Relaxed structures from a DFT study of the aqueous cleavage of the Si-O bond of Si(CH3)3-OSiH3 (a cluster model of a low-k organosilicate) by water (helped by H3PO4); 3 further explicit waters

They can include metastable forms and fragments. Learned potentials proposed many of the starting structures.

The reactants' complex (3 C, 23 H, 9 O, 1 P and 2 Si atoms, singlet), relaxed in B3LYP-D4 in a continuum of water:
38
pbc="F F F"
C 1.606 -0.786 -1.798
Si 0.056 0.201 -2.074
C 0.054 1.049 -3.732
C -1.481 -0.821 -1.84
O 0.055 1.415 -0.883
Si -0.672 2.901 -0.74
O -2.688 0.285 1.368
O 1.533 0.826 1.234
P 0.847 -0.113 2.302
O -0.253 -0.919 1.69
O 2.01 -0.939 2.932
O 0.398 0.771 3.51
O -1.735 2.144 3.082
O 2.874 -2.842 1.447
O 0.367 -3.322 0.527
H 2.502 -0.152 -1.902
H 1.672 -1.597 -2.542
H 1.617 -1.24 -0.796
H 0.08 0.296 -4.538
H 0.933 1.704 -3.849
H -0.853 1.66 -3.874
H -1.471 -1.335 -0.867
H -2.385 -0.19 -1.89
H -1.555 -1.585 -2.632
H -0.188 3.809 -1.807
H -0.306 3.436 0.588
H -2.144 2.758 -0.849
H -2.852 0.495 0.436
H -2.205 1.557 2.432
H 0.974 1.037 0.431
H -1.828 -0.2 1.38
H 2.015 -3.123 1.032
H -0.449 1.335 3.367
H -2.311 2.185 3.861
H 3.422 -2.52 0.714
H 2.401 -1.68 2.334
H -0.09 -4.022 1.017
H 0.051 -2.476 0.928

The products' complex (3 C, 23 H, 9 O, 1 P and 2 Si atoms, singlet), relaxed in B3LYP-D4 in a continuum of water:
38
pbc="F F F"
C 0.949 1.109 1.641
Si 1.546 1.961 0.094
C 1.927 3.755 0.431
C 2.996 1.084 -0.676
O -2.338 -1.457 1.835
Si -2.983 -0.359 2.893
O 0.805 -3.715 -3.732
O -1.119 -2.53 -2.456
P -0.729 -1.359 -1.495
O -1.933 -0.916 -0.726
O -0.123 -0.252 -2.422
O 0.464 -1.816 -0.591
O 0.32 1.884 -1.07
O -0.027 -2.859 1.704
O -2.227 1.775 -0.207
H 1.736 1.118 2.415
H 0.68 0.061 1.438
H 0.063 1.616 2.054
H 1.04 4.279 0.824
H 2.251 4.272 -0.488
H 2.734 3.847 1.177
H 2.759 0.027 -0.876
H 3.286 1.559 -1.628
H 3.867 1.117 -0.001
H -4.295 0.135 2.405
H -3.161 -1.08 4.174
H -2.081 0.801 3.097
H 1.043 -3.242 -4.546
H 1.619 -3.718 -3.202
H -0.354 -2.975 -2.955
H -0.213 -3.811 1.671
H -2.906 2.166 -0.778
H 0.251 -2.274 0.302
H -0.612 2.015 -0.749
H -0.89 -2.427 1.919
H -2.233 0.812 -0.418
H -2.221 -1.218 0.872
H 0.112 0.616 -1.93
